Relaxed surfaces of Ta7Pd3Ni18 (P21/m)

Miller indices refer to the conventional cell with roughly a = 4.6 Å, b = 5.2 Å, c = 29.7 Å, beta = 90.0°. A slab's termination, or an adsorbate's site, needn't be the most stable one. Unless it was free, the lattice is the bulk crystal's, which may come from another functional.

A (001) slab (36 Ni, 6 Pd and 14 Ta atoms), relaxed in r2SCAN:
56
Lattice="4.5845 0 0 0 5.1456 0 0 0 42.3418" pbc="T T F"
Pd 1.611 3.859 7.229
Pd 3.904 2.582 7.527
Pd 3.904 5.136 7.527
Ta 1.624 1.286 7.827
Ta 2.964 3.859 9.703
Ni 3.071 1.286 9.795
Ni 0.751 2.578 9.77
Ni 0.751 5.14 9.77
Ni 3.849 2.576 11.815
Ni 1.465 3.859 11.825
Ni 3.849 5.142 11.815
Ta 1.581 1.286 11.853
Ni 3.122 1.286 13.904
Ni 0.709 2.588 13.907
Ta 2.965 3.859 13.908
Ni 0.709 5.131 13.907
Ni 3.85 0.01 15.982
Ta 1.594 1.286 15.98
Ni 3.85 2.563 15.982
Ni 1.443 3.859 15.984
Ni 3.123 1.286 18.057
Ni 0.716 2.583 18.058
Ta 2.971 3.859 18.058
Ni 0.716 5.135 18.058
Ni 3.855 0.011 20.133
Ta 1.6 1.286 20.133
Ni 3.855 2.562 20.133
Ni 1.449 3.859 20.134
Ni 3.127 1.286 22.207
Ni 0.72 2.584 22.209
Ta 2.975 3.859 22.208
Ni 0.72 5.135 22.209
Ni 3.859 0.011 24.284
Ta 1.604 1.286 24.284
Ni 3.859 2.562 24.284
Ni 1.452 3.859 24.285
Ni 3.132 1.286 26.358
Ni 0.725 2.583 26.359
Ta 2.981 3.859 26.361
Ni 0.725 5.135 26.359
Ni 3.866 0.015 28.434
Ta 1.611 1.286 28.434
Ni 3.866 2.558 28.434
Ni 1.453 3.859 28.438
Ni 0.726 0.003 30.527
Ni 3.11 1.286 30.517
Ni 0.726 2.569 30.527
Ta 2.995 3.859 30.489
Ni 1.504 3.859 32.547
Ni 3.825 0.006 32.572
Ta 1.611 1.286 32.639
Ni 3.825 2.567 32.572
Ta 2.951 3.859 34.515
Pd 0.672 0.009 34.815
Pd 0.672 2.564 34.815
Pd 2.964 1.286 35.113
